Relaxed surfaces of GeAs4S8 (F-43m)

Miller indices refer to the conventional cell with roughly a = 10.6 Å. A slab's termination, or an adsorbate's site, needn't be the most stable one. Unless it was free, the lattice is the bulk crystal's, which may come from another functional.

A (100) slab with As8S12 beyond the crystal's formula (24 As, 4 Ge and 44 S atoms), relaxed in r2SCAN+rVV10:
72
Lattice="10.504 0 0 0 10.504 0 0 0 26.9634" pbc="T T F"
S 3.834 1.108 6.898
S 9.203 1.301 6.906
S 1.108 3.834 6.898
S 9.396 6.67 6.898
S 1.301 9.203 6.906
S 6.67 9.396 6.898
As 6.717 1.158 7.039
As 9.346 3.787 7.039
As 1.158 6.717 7.039
As 3.787 9.346 7.039
Ge 0 0 8.324
S 3.818 3.818 9.031
S 6.686 6.686 9.031
As 4.041 1.511 9.21
S 6.443 1.537 9.216
As 1.511 4.041 9.21
S 8.967 4.061 9.216
S 1.537 6.443 9.216
As 8.993 6.463 9.21
S 4.061 8.967 9.216
As 6.463 8.993 9.21
S 1.262 1.262 9.544
S 9.242 9.242 9.544
S 3.98 1.305 12.191
S 1.305 3.98 12.191
S 9.199 6.524 12.191
S 6.524 9.199 12.191
As 1.215 1.215 12.296
S 9.28 1.224 12.268
S 6.514 3.99 12.319
S 3.99 6.514 12.319
S 1.224 9.28 12.268
As 9.289 9.289 12.296
As 3.968 3.968 12.368
As 6.536 6.536 12.368
Ge 5.252 0 13.482
Ge 0 5.252 13.482
S 3.99 3.99 14.644
As 6.536 3.968 14.596
As 3.968 6.536 14.596
S 6.514 6.514 14.644
S 1.224 1.224 14.695
As 9.289 1.215 14.667
As 1.215 9.289 14.667
S 9.28 9.28 14.695
S 6.524 1.305 14.773
S 9.199 3.98 14.773
S 1.305 6.524 14.773
S 3.98 9.199 14.773
S 9.242 1.262 17.42
S 1.262 9.242 17.42
S 4.061 1.537 17.747
S 1.537 4.061 17.747
S 8.967 6.443 17.747
S 6.443 8.967 17.747
As 6.463 1.511 17.753
As 8.993 4.041 17.753
As 1.511 6.463 17.753
As 4.041 8.993 17.753
S 6.686 3.818 17.933
S 3.818 6.686 17.933
Ge 0 0 18.639
As 3.787 1.158 19.924
As 1.158 3.787 19.924
As 9.346 6.717 19.924
As 6.717 9.346 19.924
S 6.67 1.108 20.066
S 1.301 1.301 20.058
S 9.396 3.834 20.066
S 1.108 6.67 20.066
S 9.203 9.203 20.058
S 3.834 9.396 20.066

A (100) slab with As4GeS4 beyond the crystal's formula (24 As, 6 Ge and 44 S atoms), relaxed in r2SCAN+rVV10:
74
Lattice="10.504 0 0 0 10.504 0 0 0 26.9634" pbc="T T F"
S 3.809 6.651 6.416
S 1.443 9.105 6.416
S 8.921 6.132 6.518
S 6.835 9.624 6.518
As 6.251 1.33 6.71
As 9.505 3.922 6.71
As 1.449 6.677 6.703
As 3.803 9.079 6.703
S 3.906 1.329 6.778
S 1.346 3.923 6.778
Ge 0.022 0.287 7.551
Ge 5.23 4.965 7.551
As 8.629 6.206 8.817
As 7.127 9.55 8.817
S 6.783 1.355 8.889
S 8.973 3.897 8.889
S 1.288 6.625 8.924
S 3.964 9.131 8.924
S 6.383 6.414 9.005
S 9.373 9.341 9.005
As 3.673 0.948 9.056
As 1.579 4.304 9.056
S 1.43 1.077 9.277
S 3.822 4.175 9.277
S 9.283 6.462 12.037
S 6.473 9.294 12.037
S 3.992 1.253 12.146
S 1.26 3.999 12.146
S 9.062 1.232 12.317
S 6.694 4.02 12.317
As 6.91 6.304 12.291
As 8.846 9.452 12.291
As 1.616 1.042 12.371
As 3.636 4.21 12.371
S 3.761 6.503 12.414
S 1.491 9.253 12.414
Ge 0 5.267 13.482
Ge 5.252 10.489 13.482
S 6.743 6.503 14.549
S 9.013 9.253 14.549
As 8.888 1.042 14.592
S 1.442 1.232 14.647
S 3.81 4.02 14.647
As 6.868 4.21 14.592
As 3.594 6.304 14.672
As 1.658 9.452 14.672
S 6.512 1.253 14.817
S 9.244 3.999 14.817
S 1.221 6.462 14.926
S 4.031 9.294 14.926
S 9.074 1.077 17.687
S 6.682 4.175 17.687
As 6.831 0.948 17.908
As 8.925 4.304 17.908
S 4.121 6.414 17.959
S 9.216 6.625 18.039
S 6.54 9.131 18.039
S 1.131 9.341 17.959
S 3.721 1.355 18.074
S 1.531 3.897 18.074
As 1.875 6.206 18.147
As 3.377 9.55 18.147
Ge 10.482 0.287 19.412
Ge 5.274 4.965 19.412
S 6.598 1.329 20.186
S 9.158 3.923 20.186
As 4.253 1.33 20.254
As 0.999 3.922 20.254
As 9.055 6.677 20.261
As 6.701 9.079 20.261
S 1.583 6.132 20.446
S 3.669 9.624 20.446
S 6.695 6.651 20.547
S 9.061 9.105 20.547

A (210) slab (32 As, 8 Ge and 64 S atoms), relaxed in r2SCAN+rVV10 with the first 22 atoms held:
104
Lattice="10.504 0 0 -5.252 11.7438 0 0 0 33.7752" pbc="T T F"
S 3.972 1.717 15.141
S 6.532 7.619 15.081
As 1.204 1.615 15.175
S 9.282 1.639 15.167
Ge 5.252 0 15.713
S 1.28 4.125 16.345
S -1.28 10.027 16.286
As -4.048 10.128 16.252
S 4.03 10.105 16.26
As 4.048 4.159 16.447
S 6.474 4.151 16.423
As 9.3 0.538 17.329
S 1.222 0.546 17.352
S 6.532 0.572 17.43
S 4.03 6.336 17.516
As 6.456 6.313 17.523
S -1.28 6.414 17.49
Ge 0 4.698 18.062
S -1.28 2.981 18.634
S 4.03 3.059 18.608
As 6.456 3.082 18.6
S 6.532 8.823 18.694
S 1.105 8.725 6.315
S -3.533 8.778 6.533
As 3.348 8.77 6.627
S 3.664 10.825 7.545
As -3.425 10.786 7.595
S -1.159 11.172 7.591
Ge -0.004 9.354 8.143
S 3.619 7.737 8.635
As -3.4 7.792 8.572
S -1.126 7.543 8.805
S 6.756 1.725 9.251
S 1.31 1.782 9.296
As 3.577 2.077 9.472
S -3.736 9.786 9.623
As 3.568 9.814 9.584
S 1.224 9.928 9.947
As 7.038 3.752 10.214
S -1.207 4.047 10.246
S 3.861 4.137 10.457
Ge -0.016 2.308 11.052
As 6.394 0.741 11.314
S 3.996 0.784 11.305
S 9.289 0.58 11.607
S 6.648 6.63 11.557
S 1.325 6.492 11.689
As -1.513 6.743 11.862
S 6.627 2.924 12.368
As 4.179 3.232 12.514
S 3.971 8.712 12.646
S 1.242 3.038 12.746
As 1.576 8.525 12.765
S -1.28 8.853 12.816
Ge 5.359 7.076 13.318
As 1.032 5.352 13.684
S 4.138 5.255 13.808
S -1.299 5.474 13.779
S 1.272 11.286 13.959
S -4.045 11.194 14.087
As 3.975 11.276 14.079
S 1.308 7.749 14.912
As -1.068 7.997 14.931
As -1.068 8.445 18.844
S 1.308 8.693 18.863
As 3.975 5.166 19.696
S 6.459 5.247 19.688
S 1.272 5.155 19.816
S -1.299 10.967 19.996
S 4.138 11.187 19.967
As 1.032 11.09 20.091
Ge 5.359 9.365 20.457
S 6.494 1.66 21.029
S -1.28 7.588 20.959
As 1.576 7.917 21.011
S 3.971 7.73 21.129
As 9.431 1.465 21.261
S 1.375 1.773 21.408
As -1.513 9.698 21.913
S 1.325 9.95 22.086
S 4.037 4.117 22.168
S -3.856 9.812 22.218
S -1.256 3.913 22.47
As 1.142 3.956 22.461
Ge 5.236 2.39 22.724
S 9.113 0.56 23.318
S 4.045 0.651 23.529
As 1.786 0.945 23.561
S 1.224 6.513 23.828
As 3.568 6.627 24.191
S 6.768 6.656 24.152
As 8.829 2.62 24.303
S 6.562 2.916 24.479
S 1.504 2.972 24.524
S -1.126 8.899 24.97
S 3.619 8.704 25.14
As -3.4 8.65 25.203
Ge -0.004 7.088 25.633
S -1.159 5.269 26.184
S 3.664 5.617 26.23
As 7.079 5.655 26.18
As 3.348 7.671 27.149
S 6.971 7.663 27.242
S 1.105 7.716 27.461

A (310) slab (28 As, 7 Ge and 56 S atoms), relaxed in r2SCAN+rVV10 with the first 33 atoms held:
91
Lattice="10.504 0 0 0 16.6083 0 0 0 27.1024" pbc="T T F"
S 1.222 15.72 11.775
As 9.3 15.709 11.753
S 6.532 15.757 11.848
Ge 0 3.322 11.89
S 6.532 7.495 11.932
S 1.222 7.532 12.006
As 9.3 7.543 12.028
S 9.224 1.703 12.7
S 4.03 1.776 12.663
As 6.456 1.799 12.652
S 3.972 9.923 12.742
As 1.204 9.827 12.79
S 9.282 9.849 12.779
As 4.048 4.083 13.413
S 6.474 4.094 13.436
S 1.28 4.131 13.509
Ge 5.252 8.304 13.551
S 1.28 12.477 13.593
As 4.048 12.525 13.689
S 6.474 12.514 13.667
As 1.204 6.781 14.313
S 9.282 6.759 14.324
S 3.972 6.685 14.361
S 4.03 14.832 14.439
S 9.224 14.905 14.403
As 6.456 14.81 14.451
S 1.222 9.077 15.096
As 9.3 9.066 15.074
S 6.532 9.113 15.17
Ge 0 13.287 15.212
S 1.222 0.888 15.328
S 6.532 0.851 15.254
As 9.3 0.899 15.35
S 1.147 8.796 6.765
S 6.982 8.875 6.9
As 3.404 8.914 7.032
As 7.062 11.013 7.596
S 3.734 11.084 7.558
S 9.336 11.434 7.604
Ge 0.028 9.759 8.426
S 6.516 14.045 8.643
S 1.475 14.103 8.739
As 8.8 14.356 8.853
As 7.027 8.235 9.117
S 3.721 8.221 9.184
S 9.376 8.047 9.308
S 3.96 16.51 9.401
As 1.672 16.233 9.473
S 9.076 16.48 9.549
As 3.736 10.428 9.777
S 6.728 10.383 9.793
S 1.282 10.669 10.065
S 1.332 2.581 10.253
Ge 5.237 14.888 10.286
S 6.629 2.514 10.442
As 3.652 2.742 10.525
As 1.303 13.428 10.923
S 9.217 13.419 10.938
S 9.183 4.922 11.036
S 3.978 13.26 11.079
As 6.769 4.672 11.176
S 3.902 4.885 11.196
S 3.902 11.724 15.906
As 6.769 11.936 15.926
S 3.978 3.349 16.024
S 9.183 11.686 16.066
As 1.303 3.18 16.179
S 9.217 3.189 16.164
As 3.652 13.866 16.578
S 6.629 14.094 16.661
Ge 5.237 1.72 16.817
S 1.332 14.028 16.85
S 1.282 5.939 17.038
As 3.736 6.18 17.325
S 6.728 6.225 17.309
S 9.076 0.128 17.554
As 1.672 0.375 17.63
S 3.96 0.099 17.702
S 9.376 8.561 17.795
S 3.721 8.387 17.918
As 7.027 8.373 17.986
As 8.8 2.252 18.249
S 1.475 2.505 18.363
S 6.516 2.563 18.459
Ge 0.028 6.849 18.677
S 9.336 5.174 19.499
S 3.734 5.524 19.545
As 7.062 5.595 19.506
As 3.404 7.694 20.071
S 6.982 7.733 20.202
S 1.147 7.812 20.337

A (310) slab (44 As, 11 Ge and 88 S atoms), relaxed in r2SCAN+rVV10 with the first 33 atoms held:
143
Lattice="10.504 0 0 0 16.6083 0 0 0 33.7457" pbc="T T F"
S 1.222 9.077 15.096
As 9.3 9.066 15.074
S 6.532 9.113 15.17
Ge 0 13.287 15.212
S 1.222 0.888 15.328
S 6.532 0.851 15.254
As 9.3 0.899 15.35
S 4.03 11.741 15.985
S 9.224 11.668 16.021
As 6.456 11.764 15.974
As 1.204 3.184 16.111
S 9.282 3.206 16.1
S 3.972 3.28 16.063
As 4.048 14.048 16.735
S 1.28 14.096 16.831
S 6.474 14.059 16.757
Ge 5.252 1.661 16.873
S 1.28 5.834 16.915
As 4.048 5.882 17.011
S 6.474 5.871 16.988
As 1.204 0.138 17.634
S 9.282 0.116 17.645
S 3.972 0.042 17.682
S 9.224 8.262 17.724
S 4.03 8.189 17.761
As 6.456 8.166 17.772
S 1.222 2.433 18.418
As 9.3 2.422 18.396
S 6.532 2.47 18.492
Ge 0 6.643 18.534
S 6.532 10.816 18.576
S 1.222 10.853 18.649
As 9.3 10.864 18.671
S 1.394 8.601 6.3
S 7.375 8.639 6.488
As 3.64 8.677 6.583
S 3.989 10.831 7.202
As 7.433 10.789 7.211
S 9.682 11.234 7.262
Ge 0.343 9.502 8.045
S 6.408 13.806 8.261
S 1.666 13.976 8.389
As 8.684 14.119 8.45
S 3.925 7.933 8.71
As 7.468 8 8.663
S 9.725 7.822 8.998
S 4.143 16.459 9.039
As 1.858 16.139 9.07
S 8.872 16.28 9.126
As 3.873 10.12 9.372
S 7.08 10.128 9.365
S 1.572 10.371 9.705
Ge 5.255 14.751 9.927
S 6.711 2.408 10.283
S 1.304 2.503 10.258
As 3.578 2.775 10.438
S 9.036 13.301 10.538
As 1.697 13.39 10.584
S 4.04 13.116 10.839
S 9.249 4.844 10.931
As 6.981 4.543 10.952
S 3.857 4.947 11.109
S 1.497 15.584 11.244
As 8.898 15.49 11.26
S 6.5 15.571 11.62
S 6.609 7.573 11.83
Ge 10.469 3.232 11.919
S 1.309 7.449 12.028
As 8.956 7.708 12.113
As 6.417 1.724 12.487
S 3.978 1.792 12.473
S 9.261 1.602 12.702
S 3.904 9.831 12.691
As 1.489 9.595 12.84
S 9.169 9.851 12.84
S 6.599 4.039 13.213
As 4.142 4.312 13.282
S 1.219 4.183 13.508
Ge 5.323 8.316 13.501
S 1.343 12.552 13.578
S 6.542 12.478 13.739
As 3.792 12.618 13.809
As 1.111 6.624 14.168
S 4.13 6.579 14.262
S 9.203 6.729 14.259
S 9.172 14.86 14.352
As 6.646 14.683 14.489
S 3.966 14.824 14.515
S 3.966 5.106 19.231
As 6.646 5.247 19.257
S 9.172 5.069 19.394
S 9.203 13.201 19.487
S 4.13 13.35 19.484
As 1.111 13.306 19.578
As 3.792 7.312 19.936
S 6.542 7.452 20.007
S 1.343 7.378 20.168
Ge 5.323 11.614 20.245
S 1.219 15.747 20.238
As 4.142 15.618 20.463
S 6.599 15.891 20.532
S 9.169 10.079 20.905
As 1.489 10.335 20.906
S 9.261 1.72 21.043
S 3.904 10.099 21.055
S 3.978 1.53 21.273
As 6.417 1.598 21.259
As 8.956 12.221 21.633
S 1.309 12.481 21.717
Ge 10.469 0.09 21.827
S 6.609 12.357 21.916
S 6.5 4.358 22.125
S 1.497 4.346 22.501
As 8.898 4.44 22.486
S 3.857 14.983 22.637
S 9.249 15.086 22.815
As 6.981 15.387 22.794
S 4.04 6.814 22.907
As 1.697 6.54 23.161
S 9.036 6.629 23.208
As 3.578 0.547 23.308
S 1.304 0.819 23.488
S 6.711 0.913 23.463
Ge 5.255 5.179 23.819
S 1.572 9.559 24.041
As 3.873 9.81 24.374
S 7.08 9.802 24.381
S 8.872 3.65 24.62
S 4.143 3.471 24.707
As 1.858 3.791 24.675
S 9.725 12.108 24.748
S 3.925 11.997 25.036
As 7.468 11.93 25.083
As 8.684 5.81 25.296
S 1.666 5.954 25.356
S 6.408 6.124 25.484
Ge 0.343 10.428 25.701
S 9.682 8.696 26.484
S 3.989 9.099 26.544
As 7.433 9.141 26.535
As 3.64 11.253 27.163
S 7.375 11.291 27.257
S 1.394 11.329 27.446

A (531) slab (24 As, 6 Ge and 48 S atoms), relaxed in r2SCAN+rVV10 with the first 32 atoms held:
78
Lattice="12.8647 0 0 -2.1441 12.6848 0 0 0 26.4676" pbc="T T F"
As 0.178 4.379 11.168
Ge 0 0 11.445
S 4.288 8.363 11.616
S 11.82 1.943 11.661
S 5.387 2.025 11.706
S 10.571 8.31 11.713
As 3.127 5.875 11.982
As 9.56 6.145 12.129
As 2.144 12.232 12.276
S 2.144 3.7 12.416
S 7.579 9.828 12.539
S 8.522 3.615 12.572
S 1.147 10.055 12.663
As 6.61 7.641 12.943
Ge 6.432 3.262 13.22
S 5.387 5.205 13.437
S 10.721 11.625 13.392
S 11.82 5.287 13.482
S 4.139 11.572 13.489
As 9.56 9.137 13.757
As 3.127 9.407 13.905
As 10.721 2.809 14.052
S 8.576 6.962 14.191
S 3.291 0.405 14.315
S 2.09 6.877 14.347
S 9.723 0.632 14.438
As 0.178 10.903 14.719
Ge 0 6.524 14.996
S 6.432 2.202 15.167
S -1.045 8.466 15.212
S -0.149 2.149 15.264
S 5.387 8.549 15.257
As 8.566 2.262 7.169
S 7.526 0.244 7.344
S 10.61 1.749 8.203
S 3.106 8.253 8.177
As 2.384 6.199 8.807
S 7.685 3.395 8.905
S 6.465 9.537 8.947
As 7.742 12.274 8.88
S 0.99 3.382 9.224
As 6.704 0.617 9.514
Ge 4.401 9.342 9.655
S 3.308 11.337 9.757
S 9.71 11.495 9.818
S 10.677 5.021 9.867
S 4.114 5.25 9.91
As 9.655 3.06 10.206
As 2.78 2.673 10.393
As 8.352 8.957 10.497
S 8.634 0.161 10.687
S 2.117 0.347 10.758
S 1.163 6.651 10.754
S 7.501 6.797 10.905
As 3.192 12.491 15.426
As 9.484 12.518 15.796
S 2.148 10.227 15.926
S 9.81 3.788 16.001
As 4.495 6.38 15.966
S 8.583 10.103 16.088
As 8.786 1.097 16.548
S 3.415 3.782 16.574
Ge 6.522 9.826 16.763
S 0.058 5.379 16.949
As 11.785 3.371 17.029
S 5.404 11.757 16.951
S 6.434 5.746 17.127
S -0.945 11.828 17.241
S 10.647 0.53 17.737
As 5.249 3.076 17.747
Ge 2.262 0.808 17.94
S 3.565 7.201 17.941
S 4.42 0.756 18.014
As 2.488 4.413 18.587
S 6.559 8.918 18.8
As 5.591 6.878 18.928
S 1.226 2.393 18.955
S 4.377 3.874 19.715

A (311) slab (16 As, 4 Ge and 32 S atoms), relaxed in r2SCAN+rVV10 with the first 18 atoms held:
52
Lattice="7.4274 0 0 -3.7137 12.317 0 0 0 27.1858" pbc="T T F"
As 0 11.012 11.569
S 3.714 6.69 12.278
S 0 6.874 12.301
S 1.81 0.546 12.358
S 5.618 0.546 12.358
As -1.703 8.444 13.021
As 1.703 8.444 13.021
As 3.714 2.332 13.284
Ge 0 0 13.516
S 0 10 13.774
S 3.714 10.134 13.902
S 1.986 3.88 13.994
S 5.441 3.88 13.994
As 3.714 5.413 14.736
S 0 1.091 15.445
S 3.714 1.276 15.468
S -1.81 7.264 15.525
S 1.81 7.264 15.525
As 0 1.394 7.162
S 1.755 2.758 7.712
S 5.673 2.758 7.712
As 0 4.486 8.777
S 0 0.171 9.098
S 1.909 6.214 9.149
S 5.519 6.214 9.149
S 3.714 0.19 9.239
As 1.885 1.697 9.883
As 5.542 1.697 9.883
As 0 7.843 10.178
Ge 3.714 5.631 10.316
S 3.714 3.408 10.705
S 0 3.505 10.72
S -1.739 9.456 10.851
S 1.739 9.456 10.851
As 1.969 2.881 16.168
As 5.459 2.881 16.168
As 3.714 8.913 16.423
Ge 0 6.673 16.718
S 3.714 4.416 16.923
S 0 4.509 17.107
S -1.936 10.477 17.252
S 1.936 10.477 17.252
As 3.714 12.114 18.067
S 3.714 7.854 18.528
S 0 7.752 18.667
S 1.869 1.63 18.78
S 5.558 1.63 18.78
Ge 3.714 0.63 19.131
As -1.953 9.424 19.274
As 1.953 9.424 19.274
S 3.714 11.052 20.109
S 0 11.097 20.197
